Relaxed point defects in Cu2ZnSnTe2S2 (C2)

Each is one defect in a periodic cell, named by the atoms that it adds and removes. Nearby atoms may have rearranged, and its site needn't be the most stable one. Unless it was free, the lattice is the bulk crystal's, which may come from another functional.

One S vacancy (Cu16S15Sn8Te16Zn8), relaxed in r2SCAN+rVV10:
63
Lattice="5.0198 0 -10.2994 -10.311 0 -5.0782 2.7813 11.4442 20.5273" pbc="T T T"
Te -3.441 1.352 -9.714
Sn 4.081 0.639 -8.061
Sn -2.678 3.065 -7.668
S 1.82 1.436 -7.106
Te -1.834 1.366 -5.664
Zn 2.479 2.589 -5.221
Zn -3.911 5.566 -5.121
Te -5.923 1.459 -4.604
Te 0.478 4.214 -4.613
Cu -1.459 2.863 -3.589
S 3.25 1.516 -3.26
S -3.139 4.37 -3.231
Sn 1.248 0.228 -2.564
Sn -5.118 3.072 -2.507
S -0.812 1.462 -1.907
S 5.622 4.379 -1.931
Cu 3.892 2.939 -1.608
Cu -2.459 5.766 -1.562
Cu -8.595 3.273 -0.995
Te -4.34 1.389 -0.475
Te -4.349 7.155 -0.489
Te 1.927 4.141 -0.433
Zn -0.212 2.626 0.032
Zn -6.387 5.604 0.088
Te -2.152 4.295 0.55
Cu 2.399 5.803 1.482
Cu -4.01 2.874 1.645
S 0.749 7.313 1.853
S -5.696 4.37 1.959
Sn -1.238 5.989 2.538
S 3.258 4.511 3.18
S -3.262 7.227 3.264
Cu -4.939 5.733 3.629
Cu 1.426 8.636 3.581
Te -0.518 4.26 4.585
Te -0.534 9.96 4.637
Te -6.843 7.097 4.691
Zn -2.63 8.406 5.209
Te 1.822 7.114 5.641
Cu 0.462 11.135 6.608
Cu -0.105 5.738 6.684
Cu 6.357 8.626 6.685
S 4.624 10.078 6.982
S -1.814 7.186 7.07
Sn 2.682 8.727 7.703
Sn -3.797 5.855 7.773
S -5.761 7.219 8.419
S 0.675 9.987 8.455
Cu -1.153 8.628 8.709
Te -3.013 10.168 9.54
Zn -4.959 8.535 10.215
Zn 1.428 11.259 10.292
Te -0.685 7.127 10.752
Te 5.734 10.026 10.846
Cu 3.837 8.617 11.847
Cu -2.644 11.427 11.757
S 2.113 10.054 12.183
Sn 0.081 8.777 12.826
S -1.911 10.112 13.473
Cu 2.888 11.437 13.811
Zn -1.126 11.262 15.38
Te 3.241 9.995 15.929
Cu 0.311 11.383 19.002
